Relaxed structures from a DFT study of these cases:
- interstitial F in Cu (Fm-3m)
- a neutral Cu vacancy in Cu (Fm-3m)
- F trapped at a vacancy in Cu (Fm-3m)
- F migration by the interstitial mechanism in Cu (Fm-3m)

They can include metastable forms, forms that only their symmetry keeps from distorting, and reference structures, such as a clean host or a free molecule. Many lattices were held, and may come from another functional. Learned potentials proposed many of the starting structures, and made any amorphous part.

A supercell (108 Cu and 1 F atoms), relaxed in r2SCAN:
109
Lattice="0 0 10.7382 10.7382 0 0 0 10.7382 0" pbc="T T T"
F 1.792 1.793 1.785
Cu 3.853 1.79 1.794
Cu 7.162 1.791 1.792
Cu 10.468 1.791 1.793
Cu 5.408 3.628 1.791
Cu 8.911 3.628 1.79
Cu 1.791 3.853 1.794
Cu 3.628 5.408 1.79
Cu 7.16 5.391 1.789
Cu 10.693 5.409 1.79
Cu 1.792 7.161 1.792
Cu 5.391 7.16 1.789
Cu 8.93 7.161 1.789
Cu 3.628 8.912 1.79
Cu 7.16 8.93 1.789
Cu 10.695 8.912 1.79
Cu 1.792 10.47 1.794
Cu 5.409 10.693 1.791
Cu 8.912 10.693 1.791
Cu 5.409 1.79 3.63
Cu 8.911 1.79 3.63
Cu 3.595 3.595 3.596
Cu 7.16 3.591 3.592
Cu 10.719 3.595 3.596
Cu 1.79 5.409 3.629
Cu 5.383 5.384 3.594
Cu 8.935 5.384 3.593
Cu 3.591 7.16 3.592
Cu 7.16 7.16 3.588
Cu 10.722 7.161 3.592
Cu 1.79 8.911 3.629
Cu 5.384 8.935 3.593
Cu 8.936 8.935 3.591
Cu 3.595 10.719 3.596
Cu 7.161 10.722 3.592
Cu 10.72 10.72 3.595
Cu 1.793 1.791 3.849
Cu 3.628 1.79 5.409
Cu 7.16 1.788 5.392
Cu 10.695 1.79 5.408
Cu 1.79 3.628 5.408
Cu 5.383 3.593 5.385
Cu 8.935 3.592 5.384
Cu 3.593 5.384 5.384
Cu 7.16 5.378 5.379
Cu 10.719 5.383 5.384
Cu 1.788 7.161 5.392
Cu 5.378 7.16 5.379
Cu 8.938 7.16 5.379
Cu 3.592 8.935 5.385
Cu 7.16 8.938 5.379
Cu 10.72 8.935 5.384
Cu 1.79 10.694 5.408
Cu 5.383 10.719 5.385
Cu 8.936 10.72 5.384
Cu 1.791 1.791 7.162
Cu 5.391 1.788 7.161
Cu 8.93 1.788 7.16
Cu 3.591 3.591 7.161
Cu 7.16 3.587 7.161
Cu 10.722 3.591 7.161
Cu 1.788 5.391 7.161
Cu 5.378 5.378 7.161
Cu 8.938 5.378 7.161
Cu 3.587 7.16 7.161
Cu 7.159 7.159 7.16
Cu 10.723 7.16 7.161
Cu 1.788 8.93 7.161
Cu 5.377 8.938 7.161
Cu 8.938 8.938 7.161
Cu 3.591 10.722 7.161
Cu 7.16 10.723 7.161
Cu 10.723 10.723 7.161
Cu 3.629 1.79 8.912
Cu 7.16 1.788 8.931
Cu 10.693 1.79 8.911
Cu 1.789 3.629 8.912
Cu 5.383 3.591 8.936
Cu 8.935 3.59 8.936
Cu 3.591 5.383 8.936
Cu 7.16 5.378 8.939
Cu 10.72 5.383 8.936
Cu 1.788 7.16 8.931
Cu 5.377 7.16 8.939
Cu 8.938 7.16 8.939
Cu 3.59 8.935 8.936
Cu 7.16 8.938 8.939
Cu 10.722 8.936 8.936
Cu 1.79 10.693 8.912
Cu 5.383 10.72 8.936
Cu 8.936 10.721 8.936
Cu 1.79 1.792 10.466
Cu 5.408 1.79 10.695
Cu 8.912 1.79 10.694
Cu 3.594 3.595 10.72
Cu 7.16 3.591 10.723
Cu 10.718 3.595 10.721
Cu 1.79 5.408 10.694
Cu 5.383 5.383 10.72
Cu 8.935 5.383 10.721
Cu 3.591 7.16 10.723
Cu 7.16 7.16 10.724
Cu 10.723 7.16 10.723
Cu 1.79 8.912 10.695
Cu 5.383 8.935 10.721
Cu 8.936 8.935 10.722
Cu 3.594 10.72 10.72
Cu 7.16 10.722 10.723
Cu 10.72 10.72 10.721

A supercell (108 Cu and 1 F atoms), relaxed in r2SCAN:
109
Lattice="0 0 10.7382 10.7382 0 0 0 10.7382 0" pbc="T T T"
Cu 10.735 10.736 -0.001
Cu 3.803 1.57 1.569
Cu 1.57 3.803 1.571
Cu 7.162 1.785 1.786
Cu 10.703 1.78 1.781
Cu 5.404 3.59 1.78
Cu 8.945 3.585 1.786
Cu 3.59 5.403 1.781
Cu 7.175 5.385 1.782
Cu 10.661 5.446 1.791
Cu 1.785 7.161 1.786
Cu 5.384 7.175 1.782
Cu 8.931 7.176 1.786
Cu 3.584 8.946 1.786
Cu 7.176 8.931 1.786
Cu 10.723 8.932 1.782
Cu 1.78 10.704 1.781
Cu 5.447 10.661 1.791
Cu 8.932 10.723 1.782
F 2.682 2.681 2.683
Cu 5.404 1.779 3.591
Cu 8.946 1.785 3.586
Cu 7.162 3.584 3.586
Cu 10.703 3.59 3.591
Cu 1.78 5.404 3.592
Cu 5.445 5.445 3.58
Cu 8.932 5.385 3.59
Cu 3.584 7.162 3.586
Cu 7.175 7.176 3.586
Cu 10.723 7.175 3.59
Cu 1.785 8.946 3.586
Cu 5.385 8.933 3.59
Cu 8.931 8.931 3.586
Cu 3.59 10.704 3.591
Cu 7.175 10.723 3.59
Cu 10.661 10.662 3.581
Cu 1.568 1.57 3.803
Cu 3.799 3.797 3.8
Cu 3.59 1.779 5.406
Cu 7.175 1.781 5.386
Cu 10.661 1.79 5.448
Cu 1.78 3.589 5.405
Cu 5.445 3.579 5.447
Cu 8.932 3.589 5.386
Cu 3.579 5.445 5.447
Cu 7.173 5.388 5.389
Cu 10.735 5.372 5.374
Cu 1.781 7.175 5.386
Cu 5.388 7.174 5.389
Cu 8.946 7.161 5.383
Cu 3.589 8.933 5.386
Cu 7.161 8.946 5.383
Cu 10.719 8.933 5.39
Cu 1.79 10.661 5.447
Cu 5.372 10.736 5.374
Cu 8.933 10.719 5.39
Cu 1.785 1.784 7.163
Cu 5.385 1.781 7.176
Cu 8.931 1.784 7.177
Cu 3.584 3.584 7.163
Cu 7.176 3.585 7.177
Cu 10.723 3.588 7.176
Cu 1.78 5.385 7.176
Cu 5.389 5.389 7.174
Cu 8.946 5.382 7.162
Cu 3.585 7.176 7.176
Cu 7.166 7.166 7.167
Cu 10.725 7.162 7.162
Cu 1.784 8.931 7.177
Cu 5.382 8.946 7.162
Cu 8.941 8.941 7.167
Cu 3.588 10.723 7.176
Cu 7.162 10.726 7.162
Cu 10.719 10.719 7.175
Cu 3.585 1.785 8.947
Cu 7.177 1.784 8.932
Cu 10.723 1.78 8.934
Cu 1.785 3.584 8.947
Cu 5.385 3.589 8.933
Cu 8.932 3.585 8.932
Cu 3.589 5.385 8.933
Cu 7.162 5.382 8.947
Cu 10.719 5.389 8.934
Cu 1.784 7.176 8.932
Cu 5.382 7.161 8.947
Cu 8.941 7.167 8.942
Cu 3.585 8.931 8.932
Cu 7.167 8.941 8.942
Cu 10.726 8.946 8.947
Cu 1.781 10.723 8.934
Cu 5.389 10.719 8.934
Cu 8.946 10.726 8.947
Cu 1.78 1.78 10.705
Cu 5.447 1.79 10.662
Cu 8.932 1.781 10.724
Cu 3.591 3.59 10.704
Cu 7.175 3.589 10.724
Cu 10.662 3.58 10.663
Cu 1.79 5.446 10.662
Cu 5.372 5.372 10.737
Cu 8.933 5.389 10.72
Cu 3.588 7.175 10.724
Cu 7.162 7.162 10.727
Cu 10.719 7.174 10.72
Cu 1.781 8.932 10.725
Cu 5.389 8.933 10.72
Cu 8.946 8.946 10.727
Cu 3.579 10.661 10.663
Cu 7.175 10.719 10.72

A supercell (107 Cu and 1 F atoms), relaxed in r2SCAN:
108
Lattice="0 0 10.7382 10.7382 0 0 0 10.7382 0" pbc="T T T"
Cu 1.804 1.797 0.002
Cu 5.364 1.794 0.001
Cu 8.925 1.826 0.009
Cu 0.008 3.58 0.003
Cu 3.588 3.588 0.001
Cu 7.153 3.583 0
Cu 1.797 5.369 0.001
Cu 5.375 5.368 0
Cu 8.946 5.369 0.001
Cu 3.59 7.148 0.001
Cu 0.008 7.158 0.002
Cu 7.153 7.154 0
Cu 1.804 8.938 0.002
Cu 5.364 8.943 0.001
Cu 8.931 8.915 0.007
Cu 3.571 10.736 0.003
Cu 7.143 10.737 0.003
Cu 5.364 -0.001 1.796
Cu 0.013 1.808 1.813
Cu 3.575 1.79 1.791
Cu 7.159 1.787 1.792
Cu 1.793 3.577 1.79
Cu 5.368 3.578 1.794
Cu 8.95 3.579 1.795
Cu 0.003 5.369 1.794
Cu 3.579 5.369 1.793
Cu 7.159 5.369 1.793
Cu 1.794 7.16 1.79
Cu 5.368 7.16 1.794
Cu 8.95 7.16 1.794
Cu 0.012 8.931 1.808
Cu 3.575 8.947 1.791
Cu 7.16 8.95 1.79
Cu 1.799 10.737 1.797
Cu 8.935 10.736 1.822
Cu 3.589 -0.001 3.589
Cu 7.152 0 3.585
Cu 1.794 1.789 3.577
Cu 5.367 1.793 3.578
Cu 8.949 1.793 3.578
Cu 0.002 3.59 3.589
Cu 3.579 3.579 3.579
Cu 7.157 3.579 3.578
Cu 1.794 5.369 3.579
Cu 5.368 5.369 3.581
Cu 8.945 5.369 3.578
Cu 0.002 7.147 3.589
Cu 3.579 7.159 3.579
Cu 7.157 7.16 3.578
Cu 1.794 8.947 3.577
Cu 5.367 8.945 3.578
Cu 8.95 8.944 3.577
Cu 0.008 10.737 3.577
Cu 5.374 0 5.37
Cu 8.946 -0.001 5.368
Cu 0.003 1.794 5.367
Cu 3.578 1.793 5.368
Cu 7.159 1.793 5.368
Cu 1.794 3.578 5.369
Cu 5.368 3.581 5.369
Cu 8.945 3.579 5.368
Cu 0 5.368 5.372
Cu 3.581 5.369 5.369
Cu 7.156 5.369 5.369
Cu 1.794 7.159 5.369
Cu 5.369 7.157 5.368
Cu 8.945 7.159 5.367
Cu 0.003 8.943 5.367
Cu 3.579 8.945 5.368
Cu 7.159 8.945 5.367
Cu 1.797 10.737 5.367
Cu 3.589 -0.001 7.149
Cu 0.001 7.149 7.149
Cu 7.152 0 7.153
Cu 1.794 1.788 7.159
Cu 5.366 1.793 7.159
Cu 8.95 1.794 7.158
Cu 0.001 3.586 7.151
Cu 3.578 3.579 7.159
Cu 7.157 3.579 7.159
Cu 1.794 5.368 7.16
Cu 5.368 5.369 7.157
Cu 8.944 5.369 7.16
Cu 3.579 7.158 7.158
Cu 7.157 7.159 7.159
Cu 1.794 8.948 7.159
Cu 5.367 8.945 7.159
Cu 8.95 8.943 7.157
Cu 0.008 10.736 7.154
Cu 5.365 -0.001 8.944
Cu 0.017 1.813 8.925
Cu 3.574 1.79 8.948
Cu 7.157 1.791 8.949
Cu 5.366 3.578 8.945
Cu 8.949 3.577 8.946
Cu 0.002 5.369 8.945
Cu 3.578 5.368 8.946
Cu 7.159 5.369 8.945
Cu 1.795 7.159 8.949
Cu 5.367 7.159 8.945
Cu 8.948 7.16 8.946
Cu 0.015 8.922 8.926
Cu 3.576 8.946 8.947
Cu 1.809 10.735 8.939
Cu 8.915 10.734 8.902
Cu 1.794 3.577 8.95
Cu 7.158 8.946 8.95
F 10.371 0.043 10.609
